Relaxed structures from a DFT study of a Si dangling bond (backed by three Si, a model of the Pb1 centre) near the interface of SiO2 on Si(001) (model 3)

They can include metastable forms and reference structures, such as a clean host or a free molecule. Learned potentials proposed many of the starting structures, and made any amorphous part.

A reaction's end (H6O69Si133, charge +1, net moment 1 μB), relaxed in r2SCAN:
208
Lattice="10.8886 0 0 0 10.8886 0 0.5359 0.1607 30.0152" pbc="T T T"
O 2.807 8.19 0.147
O 8.313 2.703 0.236
Si 4.39 4.101 0.624
Si 1.651 7.098 0.593
Si 3.927 9.312 0.616
Si 1.282 1.278 0.709
Si 9.131 9.094 0.733
Si 7.243 1.56 0.76
Si 9.429 3.774 0.816
Si 7.443 7.373 0.755
Si 2.811 5.407 1.837
Si 5.571 8.205 1.932
Si 2.828 0.031 1.962
Si 5.668 2.766 2.045
Si 8.316 5.515 1.954
Si 0.083 8.204 1.957
Si 8.293 10.841 2.085
Si 0.04 2.618 2.162
Si 4.221 1.383 3.32
Si 1.481 4.085 3.31
Si 4.213 6.759 3.25
Si 1.448 9.564 3.334
Si 6.975 4.161 3.385
Si 9.706 6.786 3.364
Si 6.833 9.562 3.397
Si 9.625 1.264 3.504
Si 2.844 8.149 4.623
Si 2.847 2.736 4.681
Si 8.284 2.733 4.744
Si 0.152 5.429 4.723
Si 5.55 5.465 4.71
Si 8.271 8.163 4.678
Si 5.524 0.037 4.754
Si 0.137 10.844 4.804
Si 1.493 1.373 6.08
Si 6.907 1.389 6.097
Si 4.2 4.091 6.064
Si 9.67 4.071 6.085
Si 1.509 6.81 6.051
Si 6.92 6.82 6.069
Si 4.165 9.514 6.05
Si 9.621 9.491 6.097
Si 5.552 2.742 7.442
Si 8.286 5.436 7.415
Si 2.849 5.453 7.432
Si 11.009 8.138 7.421
Si 5.549 8.182 7.424
Si 2.829 10.882 7.427
Si 8.275 10.893 7.438
Si 11.015 2.713 7.453
Si 4.189 1.367 8.773
Si 9.638 1.355 8.815
Si 1.494 4.076 8.794
Si 6.93 4.089 8.797
Si 4.203 6.819 8.804
Si 9.656 6.778 8.778
Si 1.461 9.519 8.782
Si 6.899 9.546 8.796
Si 11.015 5.421 10.143
Si 8.276 8.145 10.103
Si 5.533 10.925 10.146
Si 2.855 2.718 10.157
Si 8.27 2.721 10.179
Si 5.57 5.448 10.15
Si 2.831 8.189 10.162
Si 11.003 10.866 10.157
Si 1.506 1.331 11.501
Si 6.854 1.393 11.541
Si 4.223 4.084 11.523
Si 9.665 4.076 11.523
Si 1.488 6.777 11.499
Si 6.931 6.809 11.501
Si 9.611 9.492 11.475
Si 4.178 9.586 11.522
Si 11.039 2.68 12.836
Si 10.958 8.098 12.817
Si 5.571 8.218 12.81
Si 8.196 10.831 12.793
Si 8.278 5.43 12.871
Si 2.894 5.463 12.876
Si 5.527 2.769 12.978
Si 2.844 10.923 12.958
Si 9.589 1.286 14.056
Si 1.413 9.443 14.149
Si 1.573 4.017 14.188
Si 4.293 6.867 14.204
Si 6.944 4.143 14.319
Si 9.584 6.821 14.256
Si 6.88 9.519 14.253
Si 4.172 1.427 14.409
Si 10.844 5.193 15.369
Si 10.881 10.77 15.408
Si 8.322 2.634 15.503
Si 2.883 8.228 15.505
Si 5.788 5.75 15.651
Si 8.252 8.191 15.654
Si 5.587 10.915 15.666
Si 3.005 2.998 15.811
O 1.012 0.961 16.111
H 0.881 6.006 16.36
Si 9.967 3.627 16.796
Si 7.27 1.108 16.944
Si 4.28 4.608 16.893
Si 4.053 9.656 16.914
Si 9.428 9.733 16.916
Si 2.076 6.775 17.119
Si 0.744 2.046 17.29
O 2.234 2.703 17.286
Si 6.944 7.099 17.281
O 8.359 10.871 17.443
O 3.122 5.631 17.53
H 3.108 10.561 17.63
O 5.112 3.982 18.137
O 10.032 8.957 18.231
O 6.794 1.944 18.257
O 1.178 7.258 18.347
Si 5.423 8.537 18.404
O 11.154 1.193 18.568
Si 6.395 3.371 18.904
O 7.68 4.385 18.879
O 9.64 6.393 18.941
Si 10.643 7.676 19.019
Si 8.06 5.964 19.134
O 6.029 9.819 19.25
O 4.762 7.528 19.521
Si 10.925 1.23 20.172
O 5.911 3.128 20.405
O 9.341 1.191 20.544
O 11 8.12 20.52
O 4.695 0.804 20.739
O 0.719 2.595 20.658
O 7.761 6.261 20.71
Si 5.674 10.409 20.733
O 0.704 10.76 20.767
O 3.307 2.987 20.986
Si 4.576 7.669 21.139
Si 4.759 2.35 21.236
O 1.616 4.964 21.396
O 7.051 10.899 21.389
O 3.052 7.265 21.482
O 4.933 9.204 21.534
Si 10.933 9.445 21.458
Si 1.83 3.346 21.558
Si 8.601 0.273 21.673
O 9.358 9.732 21.709
O 5.553 6.675 21.942
Si 7.039 6.089 22.169
Si 2.347 6.073 22.325
O 6.997 4.54 22.652
O 5.233 2.513 22.775
O 0.808 9.174 22.84
O 8.743 1.004 23.091
O 1.58 2.803 23.052
O 3.498 5.255 23.113
O 7.743 6.957 23.337
O 1.356 6.69 23.429
Si 6.212 3.495 23.626
H 2.002 3.22 23.812
Si 0.68 8.045 23.992
O 10.033 7.721 24.27
Si 8.08 1.208 24.544
O 7.202 2.567 24.497
O 5.337 4.363 24.674
Si 3.916 5.117 24.661
Si 8.587 7.203 24.701
O 7.172 10.793 24.918
O 2.736 4.197 25.296
O 4.027 6.568 25.346
O 1.368 8.571 25.332
O 8.706 5.797 25.512
O 9.305 1.407 25.575
O 7.951 8.355 25.653
O 5.433 8.813 25.718
Si 6.877 9.541 25.918
H 2.823 10.578 25.852
O 0.751 2.679 26.153
Si 4.541 7.653 26.438
Si 2.152 9.426 26.46
Si 2.03 3.557 26.605
Si 10.158 2.228 26.668
O 9.358 3.605 26.995
Si 8.966 5.182 26.99
O 3.262 8.402 27.091
O 3.119 2.607 27.322
O 5.292 4.141 27.419
O 6.927 10.165 27.42
O 5.406 6.823 27.538
O 1.63 4.775 27.579
O 1.104 9.963 27.572
O 5.374 1.434 27.73
O 10.183 6.03 27.677
O 7.605 5.353 27.838
O 10.371 1.202 27.91
Si 4.567 2.806 28.006
Si 6.022 5.432 28.102
Si 6.149 0.217 28.483
Si 0.575 5.525 28.543
Si 11.023 10.761 28.59
O 9.905 9.735 29.173
O 1.372 6.723 29.279
H 7.689 7.3 29.338
O 5.09 10.181 29.293
O 7.209 0.913 29.478
O 4.405 3.097 29.595
O 10.902 4.447 29.601
H 2.329 2.362 29.708
O 5.759 5.344 29.708
O 0.942 0.308 29.919

A reaction's end (H6O69Si133, charge +1, net moment 1 μB), relaxed in r2SCAN:
208
Lattice="10.8886 0 0 0 10.8886 0 0.5359 0.1607 30.0152" pbc="T T T"
O 2.814 8.194 0.149
O 8.321 2.707 0.239
Si 4.402 4.103 0.626
Si 1.66 7.101 0.595
Si 3.934 9.316 0.618
Si 1.289 1.287 0.706
Si 9.141 9.098 0.738
Si 7.252 1.562 0.763
Si 9.436 3.777 0.82
Si 7.452 7.379 0.758
Si 2.822 5.412 1.838
Si 5.58 8.212 1.934
Si 2.835 0.039 1.96
Si 5.679 2.77 2.049
Si 8.325 5.522 1.957
Si 0.093 8.208 1.96
Si 8.303 10.846 2.089
Si 0.049 2.624 2.164
Si 4.23 1.389 3.322
Si 1.49 4.092 3.313
Si 4.223 6.766 3.251
Si 1.457 9.573 3.335
Si 6.985 4.169 3.387
Si 9.715 6.794 3.368
Si 6.842 9.57 3.401
Si 9.634 1.272 3.506
Si 2.854 8.159 4.622
Si 2.858 2.744 4.684
Si 8.296 2.745 4.745
Si 0.165 5.439 4.728
Si 5.56 5.475 4.711
Si 8.281 8.172 4.681
Si 5.534 0.045 4.759
Si 0.147 10.853 4.805
Si 1.503 1.383 6.082
Si 6.919 1.402 6.097
Si 4.211 4.103 6.065
Si 9.681 4.082 6.09
Si 1.522 6.823 6.054
Si 6.93 6.829 6.072
Si 4.173 9.522 6.053
Si 9.632 9.503 6.099
Si 5.565 2.756 7.442
Si 8.297 5.449 7.418
Si 2.865 5.467 7.435
Si 0.133 8.154 7.424
Si 5.558 8.191 7.427
Si 2.836 10.89 7.43
Si 8.288 10.91 7.438
Si 0.14 2.725 7.457
Si 4.2 1.381 8.766
Si 9.653 1.368 8.821
Si 1.508 4.093 8.794
Si 6.941 4.103 8.803
Si 4.218 6.827 8.816
Si 9.668 6.795 8.779
Si 1.47 9.531 8.795
Si 6.907 9.565 8.789
Si 2.875 2.735 10.15
Si 11.03 5.44 10.143
Si 8.286 8.172 10.092
Si 5.537 10.938 10.14
Si 8.286 2.74 10.18
Si 5.59 5.46 10.171
Si 2.839 8.194 10.169
Si 11.014 10.885 10.174
Si 1.531 1.361 11.503
Si 6.862 1.408 11.529
Si 4.233 4.09 11.534
Si 9.681 4.099 11.522
Si 1.496 6.788 11.514
Si 6.959 6.843 11.502
Si 9.611 9.505 11.484
Si 4.187 9.599 11.519
Si 11.075 2.723 12.834
Si 10.958 8.114 12.826
Si 5.572 8.228 12.809
Si 8.181 10.846 12.795
Si 2.894 5.455 12.889
Si 8.339 5.498 12.871
Si 5.553 2.772 12.984
Si 2.853 10.933 12.955
Si 9.62 1.294 14.01
Si 1.419 9.459 14.142
Si 1.554 4.051 14.238
Si 4.273 6.892 14.194
Si 6.948 4.234 14.269
Si 9.671 6.805 14.319
Si 6.889 9.511 14.265
Si 4.188 1.426 14.413
Si 8.537 2.88 15.336
Si 10.871 10.781 15.406
Si 2.778 8.141 15.503
Si 11.093 5.405 15.6
Si 5.764 5.777 15.648
Si 8.268 8.178 15.646
Si 5.481 10.799 15.684
Si 3.015 2.982 15.788
O 0.992 0.981 16.102
H 7.531 1.912 16.069
Si 10.069 3.725 16.833
Si 4.24 4.615 16.862
Si 1.806 6.54 16.916
Si 3.928 9.55 16.926
Si 9.427 9.717 16.916
Si 7.038 0.845 17.184
Si 0.77 2.058 17.295
O 2.282 2.662 17.282
Si 6.931 7.112 17.269
O 3.049 5.605 17.438
O 8.348 10.853 17.488
H 3.038 10.508 17.643
O 5.077 3.969 18.104
O 1.109 7.184 18.235
O 10.017 8.95 18.234
O 6.754 1.927 18.329
Si 5.382 8.515 18.391
O 11.164 1.199 18.565
Si 6.341 3.396 18.915
O 7.638 4.384 18.866
O 9.595 6.388 18.95
Si 10.642 7.641 18.978
Si 8.02 5.967 19.129
O 5.969 9.859 19.189
O 4.82 7.499 19.55
Si 10.923 1.223 20.165
O 5.851 3.186 20.416
O 9.335 1.171 20.525
O 11.043 8.101 20.47
O 4.697 0.828 20.724
O 0.69 2.594 20.673
O 7.713 6.254 20.704
Si 5.654 10.42 20.702
O 0.705 10.752 20.75
O 3.268 2.972 21.026
Si 4.585 7.668 21.155
Si 4.732 2.364 21.252
O 7.054 10.873 21.334
O 1.598 4.967 21.41
Si 10.941 9.418 21.413
O 3.06 7.256 21.483
O 4.916 9.221 21.506
Si 8.602 0.236 21.644
Si 1.791 3.349 21.582
O 9.36 9.694 21.654
O 5.556 6.712 22.008
Si 7.037 6.094 22.184
Si 2.35 6.07 22.33
O 6.987 4.543 22.659
O 5.233 2.504 22.782
O 0.801 9.157 22.806
O 8.735 0.95 23.072
O 1.523 2.819 23.078
O 3.5 5.242 23.112
O 7.788 6.951 23.33
O 1.373 6.695 23.444
Si 6.214 3.488 23.629
H 1.955 3.235 23.833
Si 0.697 8.058 23.986
O 10.057 7.733 24.306
Si 8.091 1.191 24.529
O 7.219 2.554 24.476
O 5.338 4.346 24.683
Si 3.921 5.109 24.661
Si 8.608 7.201 24.708
O 7.179 10.787 24.924
O 2.738 4.195 25.3
O 4.039 6.561 25.343
O 1.406 8.622 25.299
O 9.325 1.406 25.547
O 8.719 5.791 25.512
O 7.953 8.346 25.655
O 5.437 8.811 25.721
Si 6.883 9.535 25.923
H 2.867 10.6 25.898
O 0.762 2.675 26.16
Si 4.548 7.646 26.437
Si 2.175 9.439 26.465
Si 2.04 3.553 26.612
Si 10.164 2.221 26.657
O 9.361 3.595 26.988
Si 8.977 5.174 26.99
O 3.265 8.389 27.09
O 3.133 2.604 27.324
O 5.305 4.14 27.421
O 6.936 10.158 27.425
O 5.416 6.82 27.536
O 1.645 4.77 27.589
O 1.111 9.958 27.571
O 5.389 1.433 27.729
O 10.197 6.021 27.673
O 7.618 5.351 27.839
O 10.366 1.189 27.896
Si 4.581 2.804 28.008
Si 6.034 5.431 28.103
Si 6.16 0.216 28.485
Si 0.586 5.523 28.546
Si 11.029 10.76 28.585
O 9.915 9.733 29.177
O 1.379 6.724 29.282
H 7.699 7.305 29.341
O 5.097 10.184 29.293
O 7.219 0.911 29.482
O 4.419 3.096 29.597
O 10.909 4.447 29.604
H 2.337 2.375 29.71
O 5.77 5.345 29.709
O 0.949 0.321 29.909

A reaction's end (H6O69Si133, charge +1, net moment 1 μB), relaxed in r2SCAN:
208
Lattice="10.8886 0 0 0 10.8886 0 0.5359 0.1607 30.0152" pbc="T T T"
O 2.809 8.196 0.147
O 8.317 2.709 0.238
Si 4.396 4.105 0.624
Si 1.654 7.103 0.591
Si 3.931 9.318 0.615
Si 1.285 1.288 0.707
Si 9.137 9.1 0.736
Si 7.248 1.564 0.76
Si 9.432 3.78 0.818
Si 7.448 7.381 0.758
Si 2.815 5.413 1.836
Si 5.575 8.213 1.933
Si 2.832 0.04 1.96
Si 5.674 2.772 2.046
Si 8.321 5.523 1.957
Si 0.089 8.21 1.959
Si 8.298 10.847 2.086
Si 0.043 2.626 2.165
Si 4.216 6.767 3.249
Si 4.226 1.39 3.32
Si 1.485 4.094 3.312
Si 1.453 9.574 3.334
Si 6.98 4.169 3.386
Si 9.711 6.795 3.367
Si 6.838 9.571 3.399
Si 9.628 1.273 3.506
Si 2.849 8.159 4.623
Si 2.853 2.745 4.682
Si 8.289 2.744 4.746
Si 0.16 5.44 4.728
Si 5.554 5.476 4.709
Si 8.277 8.173 4.68
Si 5.53 0.046 4.757
Si 0.142 10.854 4.804
Si 1.499 1.383 6.081
Si 6.913 1.4 6.099
Si 4.206 4.104 6.064
Si 9.675 4.083 6.088
Si 1.516 6.824 6.056
Si 6.924 6.831 6.071
Si 4.169 9.524 6.052
Si 9.627 9.502 6.099
Si 5.558 2.757 7.442
Si 2.859 5.467 7.436
Si 8.292 5.45 7.417
Si 5.553 8.193 7.426
Si 11.016 8.155 7.427
Si 2.832 10.89 7.43
Si 8.283 10.906 7.44
Si 0.133 2.724 7.454
Si 4.192 1.384 8.767
Si 9.65 1.365 8.819
Si 1.496 4.095 8.793
Si 6.937 4.103 8.8
Si 4.214 6.83 8.813
Si 9.66 6.795 8.781
Si 1.468 9.531 8.795
Si 6.902 9.561 8.796
Si 2.855 2.732 10.149
Si 11.021 5.442 10.146
Si 8.283 8.168 10.104
Si 5.532 10.941 10.141
Si 8.283 2.738 10.176
Si 5.588 5.463 10.164
Si 2.836 8.193 10.171
Si 11.012 10.885 10.174
Si 1.516 1.362 11.513
Si 6.871 1.403 11.526
Si 4.211 4.108 11.516
Si 9.682 4.085 11.523
Si 1.487 6.789 11.517
Si 6.948 6.834 11.516
Si 9.615 9.505 11.487
Si 4.182 9.602 11.517
Si 10.957 8.113 12.837
Si 5.571 8.24 12.812
Si 8.184 10.836 12.801
Si 11.07 2.73 12.856
Si 5.508 2.752 12.949
Si 2.881 5.46 12.896
Si 8.364 5.492 12.883
Si 2.844 10.932 12.955
Si 9.618 1.293 14.016
Si 6.759 4.375 14.151
Si 4.226 6.941 14.187
Si 1.413 9.464 14.154
Si 1.56 4.047 14.26
Si 9.671 6.808 14.341
Si 6.889 9.517 14.267
Si 4.194 1.407 14.405
H 7.468 3.51 15.345
Si 10.869 10.777 15.425
Si 2.791 8.202 15.545
Si 11.112 5.419 15.608
Si 8.611 2.469 15.735
Si 5.706 5.856 15.656
Si 8.27 8.186 15.653
Si 5.585 10.892 15.685
Si 3.046 2.965 15.788
O 1.014 0.965 16.106
Si 10.159 3.73 16.886
Si 4.234 4.625 16.866
Si 1.813 6.566 16.927
Si 4.01 9.631 16.912
Si 9.419 9.717 16.947
Si 7.257 1.046 17.023
Si 0.831 2.034 17.317
O 2.355 2.606 17.292
Si 6.937 7.126 17.281
O 3.031 5.595 17.438
O 8.318 10.796 17.538
H 3.112 10.575 17.636
O 5.097 4.025 18.105
O 10.036 8.939 18.243
O 6.735 1.946 18.268
O 1.12 7.177 18.26
Si 5.392 8.535 18.405
O 11.196 1.172 18.573
Si 6.349 3.39 18.897
O 7.65 4.38 18.868
O 9.6 6.379 18.946
Si 10.647 7.631 18.994
Si 8.027 5.959 19.132
O 5.994 9.824 19.244
O 4.774 7.51 19.531
Si 10.928 1.198 20.172
O 5.853 3.159 20.395
O 9.337 1.144 20.519
O 11.034 8.081 20.492
O 4.694 0.804 20.743
O 0.688 2.572 20.684
O 7.722 6.257 20.704
Si 5.658 10.4 20.734
O 0.707 10.73 20.765
O 3.271 2.959 21.008
Si 4.564 7.659 21.143
Si 4.734 2.348 21.24
O 1.593 4.945 21.417
Si 10.939 9.401 21.432
O 7.047 10.866 21.385
O 3.042 7.243 21.482
O 4.907 9.2 21.532
Si 1.798 3.327 21.581
Si 8.604 0.224 21.653
O 9.359 9.681 21.672
O 5.538 6.681 21.969
Si 7.023 6.087 22.173
Si 2.343 6.053 22.331
O 6.989 4.535 22.645
O 5.228 2.505 22.772
O 0.803 9.14 22.823
O 8.76 0.952 23.074
O 1.549 2.792 23.079
O 3.499 5.231 23.111
O 7.743 6.949 23.337
O 1.368 6.671 23.452
Si 6.215 3.483 23.618
H 1.982 3.21 23.832
Si 0.681 8.029 23.991
O 10.035 7.702 24.275
Si 8.098 1.19 24.523
O 7.22 2.549 24.464
O 5.344 4.343 24.677
Si 3.926 5.105 24.658
Si 8.586 7.192 24.701
O 7.185 10.785 24.917
O 2.745 4.194 25.304
O 4.045 6.559 25.335
O 1.362 8.579 25.327
O 8.699 5.785 25.512
O 9.322 1.406 25.553
O 7.954 8.345 25.655
O 5.438 8.813 25.717
Si 6.884 9.536 25.918
H 2.833 10.574 25.854
O 0.759 2.681 26.157
Si 4.548 7.647 26.429
Si 2.156 9.421 26.456
Si 2.038 3.556 26.612
Si 10.162 2.223 26.657
O 9.357 3.595 26.992
Si 8.968 5.173 26.989
O 3.262 8.388 27.079
O 3.125 2.604 27.329
O 5.298 4.141 27.421
O 6.935 10.162 27.42
O 5.414 6.822 27.532
O 1.641 4.774 27.588
O 1.115 9.959 27.576
O 5.383 1.434 27.729
O 10.19 6.022 27.669
O 7.613 5.348 27.846
O 10.37 1.192 27.897
Si 4.575 2.805 28.008
Si 6.028 5.433 28.102
Si 6.157 0.217 28.481
Si 0.579 5.526 28.542
Si 11.03 10.761 28.585
O 9.913 9.735 29.176
O 1.371 6.729 29.279
H 7.695 7.305 29.341
O 5.096 10.184 29.291
O 7.215 0.913 29.479
O 4.416 3.095 29.598
O 10.905 4.453 29.604
H 2.331 2.379 29.713
O 5.761 5.349 29.708
O 0.946 0.321 29.913

A reaction's end (H6O69Si133, charge +1, net moment 1 μB), relaxed in r2SCAN:
208
Lattice="10.8886 0 0 0 10.8886 0 0.5359 0.1607 30.0152" pbc="T T T"
O 2.813 8.194 0.149
O 8.326 2.703 0.243
Si 4.401 4.106 0.61
Si 1.657 7.101 0.583
Si 3.936 9.316 0.607
Si 1.285 1.28 0.692
Si 7.45 7.372 0.748
Si 9.137 9.097 0.721
Si 7.251 1.56 0.751
Si 9.441 3.776 0.815
Si 2.822 5.411 1.841
Si 5.581 8.207 1.934
Si 2.833 0.037 1.959
Si 5.675 2.77 2.046
Si 8.323 5.519 1.961
Si 0.089 8.209 1.96
Si 8.303 10.842 2.089
Si 0.056 2.619 2.164
Si 4.221 6.764 3.248
Si 4.23 1.385 3.316
Si 1.492 4.089 3.311
Si 1.458 9.569 3.328
Si 6.982 4.163 3.383
Si 9.715 6.791 3.366
Si 6.843 9.564 3.398
Si 9.634 1.271 3.499
Si 2.854 8.155 4.635
Si 2.859 2.739 4.691
Si 0.165 5.434 4.733
Si 5.56 5.473 4.72
Si 8.282 8.167 4.692
Si 5.534 0.042 4.761
Si 8.293 2.74 4.757
Si 0.146 10.847 4.811
Si 1.504 1.376 6.082
Si 6.918 1.392 6.103
Si 4.212 4.097 6.068
Si 9.683 4.078 6.092
Si 1.521 6.816 6.06
Si 6.931 6.824 6.077
Si 4.177 9.52 6.056
Si 9.633 9.498 6.104
Si 8.3 5.443 7.433
Si 0.134 8.146 7.442
Si 5.559 8.187 7.441
Si 2.841 10.885 7.444
Si 0.141 2.717 7.469
Si 5.565 2.75 7.459
Si 2.864 5.459 7.451
Si 8.287 10.9 7.457
Si 4.2 1.376 8.783
Si 9.653 1.362 8.829
Si 1.508 4.082 8.805
Si 6.945 4.097 8.812
Si 4.221 6.821 8.822
Si 9.668 6.787 8.794
Si 1.474 9.526 8.801
Si 6.911 9.55 8.808
Si 8.287 8.153 10.127
Si 2.872 2.729 10.179
Si 8.29 2.733 10.201
Si 11.027 5.425 10.165
Si 5.596 5.457 10.184
Si 2.841 8.186 10.184
Si 5.545 10.933 10.163
Si 11.017 10.878 10.187
Si 1.516 1.356 11.523
Si 6.874 1.401 11.55
Si 4.245 4.09 11.543
Si 1.5 6.773 11.522
Si 6.962 6.816 11.54
Si 9.622 9.496 11.498
Si 4.189 9.589 11.529
Si 9.676 4.09 11.552
Si 10.958 8.088 12.841
Si 5.579 8.224 12.829
Si 8.211 10.844 12.818
Si 11.058 2.709 12.877
Si 2.906 5.452 12.904
Si 8.322 5.455 12.934
Si 5.564 2.777 13
Si 2.849 10.927 12.961
Si 9.592 1.314 14.077
Si 1.43 9.435 14.135
Si 1.562 4.057 14.241
Si 4.279 6.892 14.216
Si 9.664 6.794 14.344
Si 6.887 9.528 14.267
Si 4.202 1.413 14.391
Si 6.969 4.162 14.358
Si 10.883 10.753 15.397
Si 8.38 2.677 15.55
Si 2.813 8.177 15.533
Si 11.101 5.391 15.609
Si 5.765 5.764 15.667
Si 8.265 8.2 15.657
Si 5.581 10.906 15.69
Si 3.049 2.977 15.775
O 1.066 0.901 16.081
Si 10.112 3.647 16.803
Si 7.264 1.153 16.944
Si 4.219 4.634 16.886
Si 1.79 6.568 16.909
Si 3.999 9.636 16.899
Si 9.408 9.763 16.928
Si 0.824 2.002 17.248
O 2.34 2.603 17.261
Si 6.914 7.137 17.266
O 3.013 5.613 17.438
O 8.347 10.911 17.448
H 3.085 10.57 17.616
O 6.745 1.998 18.238
O 5.013 4.01 18.159
H 9.711 4.023 18.17
O 1.074 7.219 18.215
O 9.992 9 18.254
Si 5.377 8.542 18.395
O 11.193 1.183 18.541
Si 6.31 3.408 18.903
O 7.556 4.457 18.905
O 9.559 6.437 18.95
Si 10.616 7.677 18.973
Si 7.985 6.021 19.138
O 5.988 9.825 19.241
O 4.768 7.515 19.528
Si 10.921 1.216 20.135
O 5.849 3.127 20.407
O 9.331 1.158 20.497
O 11.039 8.111 20.47
O 0.674 2.591 20.655
O 7.714 6.32 20.723
Si 5.654 10.399 20.73
O 4.672 0.789 20.763
O 0.705 10.758 20.751
O 3.259 2.954 21.017
Si 4.558 7.662 21.138
Si 4.72 2.336 21.245
O 1.588 4.956 21.393
Si 10.94 9.426 21.411
O 7.043 10.879 21.376
O 3.031 7.258 21.478
O 4.919 9.195 21.539
Si 8.6 0.242 21.631
Si 1.779 3.336 21.56
O 9.361 9.703 21.666
O 5.511 6.672 21.977
Si 7.006 6.102 22.173
Si 2.329 6.062 22.312
O 6.986 4.545 22.637
O 5.212 2.509 22.781
O 0.801 9.158 22.808
O 8.752 0.972 23.057
O 1.506 2.814 23.061
O 3.478 5.236 23.103
O 1.35 6.677 23.434
O 7.709 6.958 23.357
Si 6.207 3.492 23.606
H 1.964 3.22 23.805
Si 0.671 8.041 23.965
O 10.023 7.721 24.256
Si 8.091 1.203 24.504
O 7.212 2.561 24.462
Si 3.92 5.114 24.641
O 5.342 4.36 24.668
Si 8.582 7.203 24.695
O 7.186 10.792 24.911
O 2.747 4.199 25.302
O 4.036 6.567 25.326
O 1.352 8.579 25.311
O 9.314 1.415 25.543
O 8.712 5.797 25.51
O 7.958 8.351 25.666
O 5.44 8.819 25.711
H 2.818 10.582 25.835
Si 6.887 9.543 25.906
O 0.757 2.68 26.152
Si 4.544 7.654 26.414
Si 2.148 9.423 26.433
Si 10.158 2.227 26.644
Si 2.036 3.557 26.599
O 9.361 3.602 26.995
Si 8.968 5.179 26.982
O 3.26 8.4 27.066
O 3.119 2.605 27.328
O 5.295 4.142 27.416
O 6.934 10.166 27.413
O 5.403 6.826 27.526
O 1.637 4.771 27.583
O 1.112 9.958 27.565
O 5.38 1.437 27.73
O 10.183 6.026 27.682
O 7.609 5.353 27.836
O 10.364 1.194 27.889
Si 4.57 2.808 27.998
Si 6.024 5.438 28.087
Si 6.158 0.219 28.47
Si 0.58 5.525 28.536
Si 11.027 10.762 28.568
O 9.911 9.735 29.167
O 1.377 6.726 29.275
H 7.694 7.295 29.332
O 5.102 10.185 29.291
O 7.217 0.913 29.474
O 4.413 3.098 29.592
O 10.915 4.454 29.609
H 2.337 2.369 29.699
O 5.762 5.353 29.698
O 0.94 0.318 29.904
